Relaxed structures from a DFT study of the 1/2⟨111⟩ 71° mixed dislocation in V (Im-3m)

They can include metastable forms and reference structures, such as a clean host or a free molecule. Learned potentials proposed many of the starting structures, and made any amorphous part.

A clean dipole's atoms and cell (V203), relaxed in PBEsol:
203
Lattice="34.847 0 -0.4273 1.1581 29.4491 0.4118 0 0 2.5634" pbc="T T T"
V 23.454 1.815 -0.127
V 30.858 1.81 -0.111
V 27.153 3.81 -0.125
V 19.781 4.012 -0.118
V 34.547 3.994 -0.108
V 30.813 5.93 -0.122
V 23.499 5.952 -0.119
V 27.148 7.97 -0.125
V 34.418 8.117 -0.108
V 19.914 8.158 -0.112
V 23.549 10.146 -0.123
V 30.755 10.095 -0.111
V 27.142 12.156 -0.122
V 34.242 12.381 -0.129
V 30.688 14.321 -0.125
V 12.934 8.548 -0.013
V 16.752 14.886 0.037
V 20.258 16.842 0.024
V 23.767 18.783 -0.007
V 9.755 11.017 0.11
V 13.26 12.949 0.06
V 9.741 15.202 0.103
V 13.3 17.23 0.103
V 16.886 19.213 0.095
V 20.533 21.203 0.084
V 24.393 23.132 0.113
V 6.59 8.517 0.24
V 6.242 12.913 0.154
V 24.597 27.163 0.215
V 20.863 29.386 0.213
V 3.338 6.179 0.327
V 2.967 10.433 0.288
V 28.308 24.989 0.298
V 28.31 29.118 0.291
V 3.522 2.151 0.407
V 7.255 4.393 0.436
V 32.027 27.173 0.38
V 35.778 29.388 0.391
V 7.283 0.291 0.52
V 32.23 23.157 0.49
V 14.703 0.189 0.596
V 10.989 2.398 0.571
V 32.849 18.826 0.607
V 25.922 1.747 0.731
V 18.481 2.032 0.694
V 29.607 3.833 0.73
V 22.247 3.917 0.737
V 14.776 4.26 0.704
V 25.933 5.899 0.73
V 33.261 6.001 0.739
V 18.618 6.113 0.743
V 11.07 6.508 0.658
V 29.573 7.981 0.735
V 22.315 8.076 0.734
V 25.942 10.077 0.729
V 33.144 10.181 0.747
V 29.528 12.166 0.74
V 25.956 14.298 0.742
V 33.021 14.466 0.706
V 29.494 16.381 0.723
V 29.344 20.662 0.734
V 33.345 1.907 0.766
V 15.184 8.367 0.782
V 18.838 10.35 0.76
V 22.411 12.329 0.75
V 19.032 14.726 0.846
V 22.521 16.674 0.828
V 26.006 18.567 0.792
V 12.058 10.886 0.901
V 15.543 12.778 0.864
V 15.653 17.124 0.942
V 19.226 19.102 0.933
V 4.92 19.272 0.946
V 22.881 21.085 0.911
V 1.25 21.246 0.948
V 19.446 23.339 0.949
V 1.019 25.349 0.926
V 4.719 27.547 0.925
V 8.721 8.79 0.959
V 8.57 13.072 0.97
V 5.043 14.986 0.987
V 12.108 15.155 0.951
V 1.523 16.914 1.002
V 8.535 17.287 0.952
V 12.121 19.376 0.963
V 15.748 21.375 0.958
V 8.49 21.472 0.957
V 26.993 22.945 1.034
V 4.803 23.453 0.953
V 12.13 23.554 0.961
V 23.287 25.192 0.988
V 15.817 25.535 0.955
V 8.456 25.62 0.962
V 19.582 27.42 0.998
V 12.142 27.705 0.96
V 5.215 10.626 1.086
V 1.694 12.538 1.118
V 27.075 27.054 1.12
V 23.361 29.262 1.095
V 2.198 4.104 1.193
V 5.834 6.296 1.202
V 1.968 8.207 1.171
V 30.781 29.163 1.171
V 2.286 0.066 1.301
V 6.037 2.28 1.312
V 30.809 25.06 1.255
V 34.541 27.303 1.284
V 9.754 0.334 1.4
V 9.756 4.464 1.394
V 35.097 19.02 1.405
V 34.726 23.275 1.365
V 17.201 0.066 1.479
V 13.467 2.289 1.476
V 35.316 14.636 1.514
V 31.822 16.539 1.539
V 31.475 20.936 1.453
V 28.385 1.745 1.587
V 20.976 1.914 1.568
V 24.703 3.843 1.588
V 32.071 3.901 1.591
V 17.294 4.125 1.582
V 28.371 5.889 1.583
V 21.063 6.028 1.595
V 13.67 6.32 1.58
V 24.728 8.008 1.584
V 31.999 8.038 1.597
V 17.532 8.249 1.608
V 28.349 10.054 1.589
V 21.178 10.239 1.597
V 24.763 12.222 1.59
V 31.901 12.253 1.594
V 28.323 14.251 1.59
V 24.804 16.504 1.633
V 28.31 18.435 1.583
V 14.298 10.669 1.7
V 17.806 12.61 1.668
V 21.311 14.566 1.656
V 25.131 20.905 1.706
V 10.805 8.803 1.827
V 10.93 13.084 1.806
V 14.449 15.032 1.784
V 7.376 15.131 1.818
V 17.973 16.994 1.77
V 3.822 17.072 1.822
V 10.922 17.297 1.814
V 21.525 18.965 1.758
V 14.514 19.306 1.816
V 7.308 19.358 1.803
V 3.646 21.336 1.801
V 18.15 21.293 1.804
V 10.915 21.483 1.817
V 21.903 23.245 1.804
V 7.251 23.524 1.814
V 14.565 23.5 1.811
V 18.283 25.439 1.81
V 3.516 25.46 1.799
V 10.91 25.642 1.816
V 7.206 27.644 1.803
V 14.609 27.636 1.819
V 7.454 10.86 1.882
V 3.962 12.722 1.918
V 25.81 25.047 1.906
V 22.091 27.291 1.882
V 0.871 6.084 2.029
V 4.328 8.329 2.003
V 0.654 10.291 2.021
V 29.543 27.059 2.033
V 25.841 29.161 1.978
V 1.003 2.023 2.078
V 4.724 4.24 2.078
V 8.434 6.497 2.12
V 29.629 22.956 2.135
V 33.27 29.265 2.062
V 4.794 0.189 2.193
V 8.521 2.394 2.222
V 33.339 25.213 2.177
V 12.222 0.29 2.277
V 12.254 4.405 2.349
V 34.102 16.73 2.338
V 33.736 21.124 2.253
V 15.972 2.161 2.373
V 30.611 18.592 2.375
V 27.26 20.65 2.43
V 16.161 6.206 2.451
V 16.539 10.487 2.498
V 20.091 12.458 2.486
V 23.615 14.42 2.472
V 27.135 16.369 2.45
V 2.214 27.431 2.604
V 2.748 14.816 2.742
V 6.163 17.2 2.662
V 2.563 19.162 2.662
V 9.714 19.399 2.666
V 6.064 21.415 2.659
V 13.335 21.444 2.671
V 2.346 23.37 2.654
V 17.001 23.424 2.66
V 9.693 23.564 2.671
V 20.77 25.327 2.673
V 5.993 25.552 2.664
V 13.361 25.608 2.667
V 17.087 27.537 2.687
V 9.678 27.708 2.668

A clean dipole's atoms and cell (V203), relaxed in PBEsol:
203
Lattice="34.8449 0 -0.4273 1.249 29.4514 0.4441 0 0 2.5634" pbc="T T T"
V 24.147 1.81 -0.124
V 31.55 1.807 -0.107
V 27.852 3.806 -0.119
V 20.48 4.008 -0.112
V 24.204 5.947 -0.112
V 31.517 5.927 -0.115
V 16.864 6.203 -0.104
V 27.859 7.966 -0.116
V 35.128 8.117 -0.099
V 20.624 8.153 -0.103
V 24.266 10.14 -0.113
V 31.472 10.093 -0.101
V 27.864 12.152 -0.11
V 34.965 12.381 -0.116
V 31.416 14.32 -0.112
V 13.653 8.552 0.005
V 20.994 16.839 0.044
V 24.505 18.776 0.011
V 10.477 11.015 0.131
V 13.987 12.95 0.081
V 17.484 14.886 0.057
V 10.474 15.201 0.126
V 14.039 17.231 0.127
V 17.63 19.214 0.121
V 21.282 21.202 0.11
V 25.154 23.127 0.141
V 21.535 25.325 0.141
V 6.97 12.91 0.175
V 3.48 14.815 0.198
V 25.367 27.159 0.249
V 21.64 29.384 0.247
V 0.4 3.992 0.326
V 4.042 6.178 0.336
V 7.308 8.511 0.257
V 3.688 10.431 0.302
V 29.072 24.987 0.331
V 29.086 29.116 0.326
V 4.215 2.148 0.411
V 7.953 4.391 0.441
V 32.798 27.173 0.413
V 7.97 0.288 0.522
V 32.99 23.156 0.518
V 15.39 0.187 0.598
V 11.683 2.397 0.575
V 33.587 18.828 0.626
V 26.614 1.743 0.734
V 19.174 2.028 0.698
V 30.306 3.83 0.735
V 22.946 3.912 0.742
V 15.474 4.259 0.709
V 26.638 5.894 0.737
V 33.965 5.999 0.747
V 11.77 6.508 0.663
V 30.284 7.978 0.744
V 23.026 8.071 0.743
V 26.659 10.072 0.739
V 33.75 14.466 0.72
V 30.229 16.38 0.738
V 34.036 1.904 0.77
V 19.322 6.108 0.751
V 15.899 8.367 0.795
V 33.861 10.181 0.758
V 19.557 10.346 0.772
V 30.251 12.163 0.752
V 23.134 12.323 0.763
V 26.685 14.293 0.755
V 23.256 16.669 0.845
V 26.745 18.559 0.808
V 30.083 20.665 0.753
V 12.78 10.888 0.92
V 16.27 12.778 0.884
V 19.763 14.723 0.864
V 23.627 21.08 0.934
V 1.709 29.388 0.853
V 9.442 8.785 0.976
V 9.297 13.07 0.991
V 5.776 14.984 1.009
V 12.841 15.155 0.974
V 2.26 16.913 1.022
V 16.391 17.124 0.966
V 9.275 17.286 0.977
V 19.969 19.101 0.956
V 5.665 19.27 0.971
V 12.867 19.376 0.99
V 2.001 21.243 0.974
V 16.5 21.377 0.985
V 9.243 21.471 0.985
V 20.205 23.339 0.978
V 5.562 23.451 0.982
V 12.889 23.554 0.991
V 24.053 25.188 1.019
V 1.785 25.348 0.957
V 16.581 25.535 0.986
V 9.221 25.62 0.993
V 20.353 27.418 1.031
V 5.491 27.546 0.958
V 12.913 27.706 0.994
V 5.938 10.622 1.103
V 2.421 12.537 1.134
V 27.757 22.94 1.067
V 24.138 29.26 1.13
V 2.897 4.103 1.199
V 6.537 6.294 1.211
V 2.68 8.207 1.182
V 27.844 27.051 1.154
V 31.558 29.161 1.206
V 2.973 0.063 1.303
V 6.73 2.277 1.315
V 31.574 25.059 1.288
V 35.312 27.302 1.317
V 10.441 0.333 1.403
V 10.455 4.462 1.398
V 35.484 23.272 1.393
V 17.887 0.063 1.481
V 14.16 2.288 1.479
V 32.217 20.939 1.472
V 29.077 1.741 1.591
V 21.669 1.91 1.572
V 25.401 3.838 1.594
V 32.769 3.899 1.597
V 17.992 4.122 1.588
V 29.075 5.885 1.591
V 21.767 6.023 1.602
V 14.373 6.32 1.588
V 25.439 8.003 1.593
V 32.71 8.037 1.606
V 18.244 8.245 1.619
V 29.066 10.051 1.599
V 21.895 10.233 1.608
V 25.486 12.217 1.601
V 32.624 12.252 1.606
V 29.052 14.248 1.603
V 25.538 16.497 1.647
V 32.556 16.54 1.554
V 29.049 18.433 1.598
V 15.02 10.671 1.718
V 18.532 12.608 1.685
V 22.041 14.561 1.671
V 25.872 20.895 1.724
V 11.527 8.805 1.843
V 11.656 13.084 1.827
V 15.182 15.033 1.806
V 8.11 15.13 1.841
V 18.71 16.993 1.792
V 4.561 17.07 1.845
V 11.661 17.297 1.839
V 22.265 18.961 1.779
V 15.26 19.307 1.842
V 8.054 19.356 1.829
V 4.398 21.334 1.828
V 18.902 21.294 1.831
V 11.668 21.483 1.845
V 22.662 23.244 1.833
V 8.009 23.523 1.843
V 15.323 23.501 1.84
V 19.048 25.439 1.84
V 4.282 25.458 1.83
V 11.675 25.643 1.848
V 7.978 27.643 1.836
V 8.177 10.856 1.901
V 4.689 12.72 1.936
V 0.993 19.019 1.854
V 26.575 25.043 1.939
V 22.863 27.288 1.915
V 15.38 27.637 1.852
V 1.576 6.083 2.037
V 5.043 8.327 2.016
V 1.374 10.291 2.033
V 1.2 14.636 1.958
V 26.618 29.159 2.013
V 1.696 2.02 2.082
V 5.422 4.238 2.084
V 9.134 6.493 2.126
V 30.313 27.058 2.066
V 34.047 29.264 2.097
V 5.481 0.186 2.195
V 9.215 2.392 2.226
V 30.393 22.957 2.167
V 34.105 25.213 2.208
V 12.909 0.289 2.279
V 34.483 21.123 2.276
V 16.665 2.159 2.377
V 12.952 4.405 2.353
V 34.836 16.731 2.356
V 31.349 18.594 2.391
V 27.999 20.643 2.449
V 17.26 10.486 2.513
V 20.815 12.454 2.5
V 24.344 14.415 2.485
V 27.869 16.364 2.465
V 2.986 27.43 2.637
V 6.902 17.198 2.686
V 3.307 19.159 2.686
V 10.46 19.398 2.693
V 6.816 21.414 2.686
V 14.087 21.445 2.699
V 3.106 23.367 2.683
V 17.76 23.425 2.689
V 10.451 23.564 2.701
V 6.758 25.551 2.695
V 14.126 25.609 2.698
V 17.859 27.537 2.719
V 10.45 27.708 2.701
